Relaxed structures from a DFT study of one NH3 molecule in organosilicate glass (SiCOH) with two methyl groups to three Si (modelled as Si27C18O45H54)

They can include metastable forms, forms that only their symmetry keeps from distorting, and reference structures, such as a clean host or a free molecule. Many lattices were held, and may come from another functional. Learned potentials proposed many of the starting structures, and made any amorphous part.

A cell of the film with one added NH3 (18 C, 57 H, 1 N, 45 O and 27 Si atoms), relaxed in r2SCAN+rVV10:
148
Lattice="12.0639 -0.3809 0.3076 -0.384 12.4813 -0.1706 0.303 -0.1637 11.7878" pbc="T T T"
Si 4.005 2.212 0.36
H 0.622 2.715 0.485
Si 6.68 0.474 0.569
O 5.46 1.542 0.608
Si 7.514 5.043 0.639
O 8.926 8.875 0.593
H 6.589 10.541 0.635
H 4.863 10.943 0.578
O 11.65 11.842 0.565
O 2.306 8.102 0.814
O 2.854 1.207 0.916
O 1.331 5.652 0.901
O 0.265 9.751 0.888
O 8.303 3.667 1.04
Si 11.904 4.661 1.001
C 5.836 11.268 0.963
O 8.296 6.353 1.154
O 3.901 3.55 1.274
O 6.091 5.003 1.401
O 7.867 1.059 1.519
Si 0.015 11.239 1.475
Si 2.278 6.721 1.648
O 3.778 6.142 1.696
Si 8.661 7.799 1.794
Si 4.62 4.799 1.985
Si 8.331 2.462 2.127
H 5.801 11.207 2.055
O 1.389 11.783 2.147
H 11.004 7.366 2.342
Si 2.477 0.764 2.439
O 11.183 4.63 2.457
O 7.356 8.387 2.596
O 9.861 2.344 2.68
C 10.104 7.631 2.901
O 10.92 10.855 2.897
O 1.399 1.82 3.058
O 1.738 6.963 3.152
H 4.59 -0.171 3.317
H 4.591 1.603 3.355
O 7.388 2.814 3.412
H 10.306 8.573 3.412
C 3.973 0.711 3.511
Si 10.548 3.588 3.498
O 4.7 4.525 3.591
H 9.935 6.855 3.652
H 8.692 -0.137 3.967
H 8.209 10.602 4.035
O 5.867 6.797 4.073
Si 6.716 8.175 4.057
O 9.345 4.31 4.337
O 3.058 8.941 4.328
Si 0.473 2.018 4.386
O 5.684 9.382 4.412
Si 10.483 11.405 4.37
C 8.655 11.519 4.428
O 11.664 2.996 4.494
Si 1.857 7.852 4.487
H 3.686 0.692 4.565
Si 5.489 5.375 4.725
O 0.452 8.586 4.736
O 11.537 0.373 4.84
Si 7.948 3.544 4.769
O 7.905 8.096 5.135
O 6.82 4.613 5.23
Si 4.308 9.377 5.289
H 8.283 11.666 5.446
O 11.081 10.385 5.485
H 3.08 11.451 5.597
H 9.103 1.669 5.819
H 2.228 3.005 5.791
O 2.239 6.911 5.771
C 1.476 2.219 5.918
H 4.868 2.263 5.877
O 4.539 5.585 6.017
H 4.789 11.725 5.981
C 8.332 2.383 6.127
Si 11.552 8.969 6.109
C 3.965 11.011 6.066
H 1.983 1.287 6.192
O 10.25 8.029 6.354
O 4.431 8.209 6.444
H 7.457 1.837 6.492
Si 3.627 6.792 6.633
Si 8.643 8.088 6.578
H 0.827 2.501 6.754
N 5.006 2.262 6.889
H 8.745 2.967 6.955
H 5.293 3.212 7.124
H 8.477 5.71 7.12
H 3.746 10.875 7.13
H 1.201 10.385 7.209
H 4.079 2.143 7.295
O 8.266 9.498 7.301
C 0.419 9.633 7.366
C 8.135 6.64 7.584
H 7.046 6.579 7.694
H 0.903 8.712 7.708
H 0.077 6.53 7.86
H 5.658 11.162 8.339
C 3.356 6.439 8.413
H 5.522 9.404 8.533
H 11.835 9.602 8.481
H 3 5.415 8.559
H 8.581 6.715 8.579
H 10.222 1.945 8.724
Si 7.854 10.157 8.721
H 12.077 -0.323 8.775
H 11.015 4.96 8.824
O 8.578 11.624 8.78
H 8.508 2.368 8.902
H 0.678 5.199 8.862
H 4.307 6.537 8.95
H 2.637 7.12 8.877
C 6.031 10.301 8.901
C 11.924 5.534 9.045
H 1.12 12.195 9.192
C 0.515 0.173 9.435
C 9.379 1.963 9.422
H 0.659 1.242 9.621
H 4.157 1.484 9.771
H 2.048 10.358 9.811
O 8.421 9.217 9.932
H 4.745 3.137 9.988
H 5.768 10.45 9.951
Si 9.007 0.3 10.101
H 8.548 4.98 10.089
H 9.625 2.64 10.248
H 3.02 2.783 10.2
H 7.072 4.02 10.258
H 6.997 5.796 10.316
O 10.315 7.436 10.34
H 3.535 9.554 10.324
C 4.031 2.397 10.364
C 7.587 4.921 10.608
Si 11.639 6.517 10.575
O 0.826 7.868 10.646
H 0.671 3.32 10.691
C 2.621 10.035 10.686
O 10.833 9.991 10.667
O 7.555 0.294 10.834
Si 9.699 8.846 10.846
Si 11.172 11.566 10.934
O 10.15 -0.103 11.197
H 2.903 10.925 11.26
C 0.266 3.218 11.705
Si 1.627 8.844 11.675
O 11.367 5.514 11.829
H 11.352 2.353 11.939

A cell of the film with one added NH3 (18 C, 57 H, 1 N, 45 O and 27 Si atoms), relaxed in r2SCAN+rVV10:
148
Lattice="12.0639 -0.3809 0.3076 -0.384 12.4813 -0.1706 0.303 -0.1637 11.7878" pbc="T T T"
H 4.88 11.175 0.057
Si 6.691 0.717 0.231
H 6.602 10.764 0.17
Si 3.931 2.317 0.31
H 10.898 2.462 0.26
C 11.877 2.947 0.292
H 0.489 2.661 0.534
C 5.835 11.476 0.496
O 8.887 9.001 0.644
Si 7.473 5.099 0.67
O 11.622 11.801 0.661
O 2.943 1.122 0.808
O 2.27 7.983 0.823
O 1.244 5.553 0.947
O 0.275 9.688 0.877
Si 11.793 4.604 1.085
O 8.098 6.523 1.083
O 8.403 3.846 1.164
O 7.711 1.269 1.369
O 3.97 3.366 1.549
O 6.071 4.938 1.454
Si 0.08 11.166 1.508
O 3.728 5.997 1.646
H 5.754 11.371 1.582
Si 2.24 6.604 1.658
Si 8.565 7.9 1.808
Si 8.299 2.545 2.129
Si 4.62 4.732 2.088
O 1.511 11.687 2.064
Si 2.623 0.657 2.346
H 10.886 7.316 2.304
O 11.12 4.549 2.566
O 9.803 2.257 2.697
O 7.312 8.531 2.659
C 10.008 7.594 2.89
O 1.57 1.716 3.005
O 11.072 10.752 3.011
H 4.907 1.275 3.056
H 4.228 12.018 3.103
O 1.764 6.855 3.18
C 4.161 0.53 3.355
O 7.366 2.85 3.429
H 10.263 8.495 3.449
Si 10.558 3.424 3.575
H 9.811 6.787 3.601
O 4.696 4.609 3.705
H 8.976 0.017 4.074
O 5.8 6.921 4.095
Si 6.683 8.279 4.12
H 8.319 10.771 4.146
O 3.081 8.864 4.318
H 3.949 0.712 4.412
Si 0.701 1.926 4.368
O 11.749 2.792 4.44
Si 1.894 7.763 4.499
O 5.67 9.483 4.534
Si 10.668 11.339 4.478
C 8.86 11.641 4.53
O 9.419 4.062 4.556
Si 7.888 3.525 4.829
Si 5.531 5.486 4.779
O 0.484 8.483 4.751
O 11.897 0.209 4.962
O 6.934 4.792 5.157
O 7.881 8.124 5.181
Si 4.247 9.404 5.334
H 2.88 11.412 5.53
H 2.454 3.144 5.574
O 11.118 10.256 5.595
H 8.516 11.822 5.553
C 1.774 2.319 5.813
O 2.293 6.839 5.788
H 4.547 11.781 6.021
H 2.375 1.455 6.117
O 4.66 5.656 6.131
C 3.759 11.025 6.056
H 6.928 1.706 6.177
C 7.817 2.344 6.228
Si 11.574 8.809 6.151
H 8.696 1.695 6.267
O 10.264 7.859 6.316
O 4.379 8.269 6.523
Si 8.673 8.047 6.593
H 1.161 2.62 6.67
Si 3.653 6.81 6.702
H 3.491 10.885 7.109
H 7.756 2.904 7.167
H 8.387 5.7 7.22
O 8.467 9.488 7.318
H 1.203 10.161 7.301
C 0.411 9.415 7.434
C 8.08 6.662 7.641
H 6.989 6.653 7.734
H 0.879 8.485 7.771
H 5.856 11.091 7.878
H 5.09 2.007 8.089
N 5.417 1.053 8.239
H 11.959 6.07 8.256
H 0.271 -0.042 8.544
H 9.172 2.39 8.508
C 3.311 6.451 8.466
H 5.651 9.44 8.495
H 11.818 9.385 8.543
H 4.631 0.543 8.641
H 10.819 1.762 8.643
H 2.946 5.427 8.589
H 8.514 6.756 8.641
Si 7.97 10.209 8.675
C 6.146 10.4 8.675
O 8.729 11.659 8.715
H 10.864 4.874 8.945
H 0.536 5.137 8.947
H 2.569 7.129 8.897
H 6.125 1.101 8.974
C 11.769 5.46 9.144
H 4.234 6.545 9.051
C 9.89 1.94 9.194
H 1.286 12.076 9.401
C 0.695 0.09 9.546
H 5.779 10.807 9.62
H 0.862 1.159 9.711
H 2.147 10.107 9.722
H 3.228 2.289 9.838
Si 9.241 0.399 9.955
H 10.1 2.665 9.988
O 8.427 9.306 9.961
H 4.414 3.578 10.116
H 8.507 4.889 10.119
H 6.883 5.571 10.254
H 7.127 3.813 10.39
O 10.243 7.44 10.45
H 3.608 9.396 10.42
O 7.76 0.659 10.582
C 3.614 2.992 10.582
C 7.549 4.794 10.64
H 0.485 3.255 10.745
Si 11.535 6.47 10.665
O 0.771 7.774 10.676
C 2.655 9.877 10.664
O 10.862 9.983 10.693
H 2.812 3.682 10.861
Si 9.679 8.893 10.896
Si 11.237 11.545 10.984
O 10.239 -0.071 11.162
H 2.869 10.817 11.185
Si 1.615 8.74 11.677
O 5.727 1.558 11.87
O 11.263 5.494 11.945

A cell of the film with one added NH3 (18 C, 57 H, 1 N, 45 O and 27 Si atoms), relaxed in r2SCAN+rVV10:
148
Lattice="12.0639 -0.3809 0.3076 -0.384 12.4813 -0.1706 0.303 -0.1637 11.7878" pbc="T T T"
C -0.092 3.415 0.002
Si 1.308 9.036 -0.039
H 10.995 2.541 0.273
Si 3.934 2.241 0.398
Si 6.646 0.541 0.542
O 5.419 1.599 0.533
H 4.828 11.006 0.531
H 0.586 2.76 0.56
H 6.554 10.605 0.609
Si 7.498 5.095 0.67
O 8.937 8.872 0.659
O 11.625 11.873 0.671
O 2.284 8.128 0.89
C 5.796 11.332 0.925
O 2.846 1.185 0.986
O 8.293 3.707 1.034
O 1.28 5.687 0.983
O 0.251 9.78 0.961
Si 11.854 4.7 1.075
O 8.258 6.369 1.303
O 3.854 3.541 1.367
O 6.048 4.997 1.377
O 7.806 1.117 1.534
Si 0.012 11.262 1.569
O 3.75 6.151 1.72
Si 2.255 6.742 1.713
Si 8.662 7.828 1.882
Si 4.596 4.811 2.011
H 5.749 11.276 2.017
Si 8.294 2.516 2.133
O 1.395 11.788 2.24
H 11.006 7.391 2.422
Si 2.489 0.769 2.518
O 11.121 4.667 2.526
O 9.809 2.373 2.725
O 7.374 8.466 2.677
C 10.11 7.663 2.984
O 10.93 10.874 3.004
O 1.408 1.827 3.129
O 1.746 6.981 3.23
H 4.643 1.605 3.335
H 4.589 -0.166 3.424
O 7.34 2.904 3.398
H 10.319 8.608 3.485
C 4.003 0.746 3.569
Si 10.514 3.599 3.559
O 4.699 4.575 3.62
H 9.942 6.894 3.741
H 8.7 -0.117 4.059
O 5.852 6.859 4.104
Si 6.72 8.226 4.126
H 8.232 10.622 4.131
O 9.327 4.295 4.442
O 3.079 8.962 4.381
Si 0.485 2.051 4.452
O 11.654 3.007 4.523
O 5.699 9.436 4.501
Si 10.498 11.436 4.473
C 8.668 11.544 4.524
H 3.75 0.823 4.63
Si 1.863 7.891 4.55
Si 7.891 3.57 4.786
Si 5.47 5.436 4.75
O 0.47 8.651 4.785
O 11.552 0.405 4.937
O 7.899 8.106 5.21
O 6.806 4.677 5.261
Si 4.311 9.411 5.356
H 8.292 11.688 5.542
O 11.091 10.428 5.598
H 3.089 11.503 5.625
H 9.003 1.675 5.844
H 2.247 3.088 5.804
O 2.225 6.968 5.852
C 1.498 2.305 5.97
O 4.517 5.636 6.04
H 4.796 11.745 6.034
C 8.152 2.316 6.097
C 3.954 11.052 6.119
H 7.275 1.677 6.241
Si 11.567 8.996 6.181
H 2.014 1.388 6.274
O 10.268 8.046 6.392
O 4.429 8.251 6.518
Si 8.664 8.088 6.639
Si 3.622 6.833 6.699
H 0.86 2.617 6.804
H 8.385 2.811 7.042
H 8.555 5.709 7.13
H 3.714 10.927 7.179
H 6.216 3.951 7.29
H 1.209 10.385 7.303
O 8.292 9.491 7.378
C 0.429 9.628 7.446
C 8.2 6.617 7.626
H 4.699 3.572 7.72
H 7.119 6.52 7.773
H 0.914 8.703 7.773
H 0.13 6.529 7.941
H 5.926 2.582 8.144
N 5.663 3.562 8.051
H 5.677 11.164 8.337
C 3.37 6.456 8.473
H 2.946 5.456 8.608
H 8.678 6.678 8.607
H 5.545 9.416 8.592
H 11.844 9.585 8.566
H 10.237 1.932 8.664
Si 7.873 10.178 8.78
O 8.6 11.647 8.817
H 12.125 -0.312 8.872
H 11.025 4.985 8.881
C 6.048 10.326 8.935
H 8.577 2.469 9.008
H 0.675 5.198 8.974
H 4.338 6.466 8.986
H 2.709 7.175 8.967
C 11.937 5.545 9.124
H 1.149 12.212 9.323
C 9.46 1.987 9.434
C 0.544 0.192 9.541
H 0.687 1.262 9.72
H 3.853 1.614 9.811
H 2.065 10.345 9.859
O 8.42 9.263 10.016
H 5.769 10.512 9.975
Si 9.038 0.337 10.126
H 4.524 3.237 10.053
H 9.819 2.63 10.245
H 7.005 4.323 10.197
H 8.63 5.033 10.167
H 2.813 2.921 10.408
H 7.218 6.065 10.392
O 10.316 7.472 10.375
H 3.546 9.577 10.439
C 3.823 2.5 10.455
C 7.648 5.09 10.644
Si 11.629 6.546 10.638
O 0.813 7.894 10.721
O 7.57 0.372 10.825
H 0.583 3.341 10.764
O 10.838 10.018 10.752
C 2.615 10.056 10.759
Si 9.704 8.872 10.915
Si 11.176 11.593 11.025
O 10.149 -0.075 11.25
H 2.868 10.964 11.317
O 11.327 5.555 11.897

A cell of the film with one added NH3 (18 C, 57 H, 1 N, 45 O and 27 Si atoms), relaxed in r2SCAN+rVV10:
148
Lattice="12.0639 -0.3809 0.3076 -0.384 12.4813 -0.1706 0.303 -0.1637 11.7878" pbc="T T T"
H 4.915 11.035 0.099
O 5.461 1.588 0.221
H 6.64 10.622 0.222
Si 6.722 0.574 0.27
Si 3.947 2.165 0.254
C 11.876 2.888 0.295
C 5.87 11.332 0.544
H 0.478 2.604 0.552
Si 7.479 4.974 0.603
O 8.865 8.87 0.564
O 11.625 11.719 0.597
O 2.93 1.006 0.776
O 2.262 7.944 0.803
O 0.246 9.61 0.837
O 1.206 5.52 0.944
O 8.38 3.717 1.135
Si 11.767 4.547 1.081
O 8.078 6.395 1.071
O 6.022 4.822 1.292
O 7.783 1.111 1.38
O 3.868 3.325 1.39
Si 0.051 11.09 1.462
O 3.719 5.949 1.561
Si 2.23 6.56 1.625
H 5.785 11.232 1.63
Si 8.541 7.796 1.752
Si 4.581 4.646 1.961
Si 8.314 2.425 2.114
O 1.473 11.602 2.051
Si 2.593 0.57 2.316
H 10.868 7.261 2.282
O 11.077 4.495 2.558
O 7.285 8.457 2.576
O 9.819 2.178 2.691
C 9.976 7.527 2.853
O 11.019 10.696 2.945
H 4.857 1.226 3.047
O 1.547 1.642 2.963
H 4.216 11.961 3.078
O 1.802 6.801 3.161
C 4.126 0.462 3.336
O 7.365 2.736 3.401
H 10.205 8.44 3.403
Si 10.548 3.356 3.571
O 4.688 4.512 3.577
H 9.786 6.726 3.572
O 5.72 6.865 3.963
Si 6.623 8.21 4.024
H 8.93 -0.048 4.053
H 8.277 10.704 4.125
Si 0.684 1.854 4.331
O 2.999 8.868 4.323
H 3.897 0.63 4.391
O 11.76 2.746 4.421
O 5.614 9.426 4.418
Si 10.634 11.275 4.421
Si 1.86 7.713 4.482
C 8.825 11.574 4.501
O 9.397 3.952 4.567
Si 5.488 5.424 4.652
O 0.413 8.369 4.706
Si 7.843 3.467 4.787
O 11.854 0.15 4.907
O 6.918 4.776 5.014
O 7.792 8.038 5.114
Si 4.229 9.353 5.287
O 11.098 10.187 5.526
H 8.503 11.749 5.532
H 2.453 3.034 5.55
H 2.925 11.395 5.572
C 1.758 2.219 5.782
O 2.273 6.802 5.772
H 4.631 11.712 5.935
O 4.624 5.583 6.008
C 3.822 10.985 6.047
H 2.339 1.347 6.095
H 6.661 1.823 6.123
Si 11.513 8.731 6.093
C 7.625 2.337 6.218
H 8.407 1.576 6.279
O 10.178 7.818 6.255
O 4.399 8.198 6.445
Si 8.584 7.983 6.529
H 1.144 2.533 6.633
Si 3.66 6.743 6.646
H 8.258 5.634 7.142
H 3.617 10.862 7.114
H 7.604 2.904 7.153
O 8.349 9.425 7.248
H 1.177 10.04 7.229
C 0.354 9.33 7.375
C 8.01 6.601 7.589
H 0.784 8.39 7.734
H 6.927 6.631 7.75
H 5.788 11.067 7.973
H 12.002 5.936 8.237
H 9.117 2.267 8.444
C 3.364 6.392 8.416
H 0.229 -0.107 8.481
H 11.775 9.347 8.473
H 5.581 9.393 8.528
H 10.772 1.671 8.633
H 3.109 5.338 8.566
H 8.505 6.668 8.563
Si 7.919 10.121 8.642
C 6.099 10.336 8.725
O 8.696 11.56 8.687
H 2.544 6.999 8.815
H 10.921 4.727 8.929
H 0.591 5.037 8.961
H 4.253 6.624 9.016
C 11.808 5.337 9.132
C 9.825 1.843 9.156
H 1.257 11.977 9.306
C 0.673 0.003 9.477
H 3.724 1.816 9.648
H 0.86 1.067 9.655
H 2.08 10.058 9.688
H 5.778 10.704 9.702
Si 9.203 0.299 9.933
H 10.004 2.587 9.94
O 8.419 9.184 9.889
H 4.505 3.36 10.025
H 8.616 4.827 10.084
H 6.953 5.42 10.15
H 7.283 3.68 10.294
H 3.541 9.28 10.313
C 3.773 2.627 10.382
H 2.796 3.118 10.421
O 10.251 7.341 10.369
O 7.737 0.523 10.598
C 7.644 4.68 10.564
Si 11.537 6.371 10.631
C 2.62 9.799 10.604
O 10.845 9.894 10.642
O 0.763 7.68 10.655
H 0.511 3.204 10.758
Si 9.678 8.786 10.825
Si 11.229 11.457 10.926
H 6.582 7.852 10.966
O 10.232 -0.159 11.116
N 5.583 7.71 11.123
H 2.886 10.726 11.124
Si 1.597 8.673 11.636
H 5.482 6.858 11.674
H 5.296 8.456 11.758
O 11.23 5.419 11.923
H 11.205 2.234 12.019
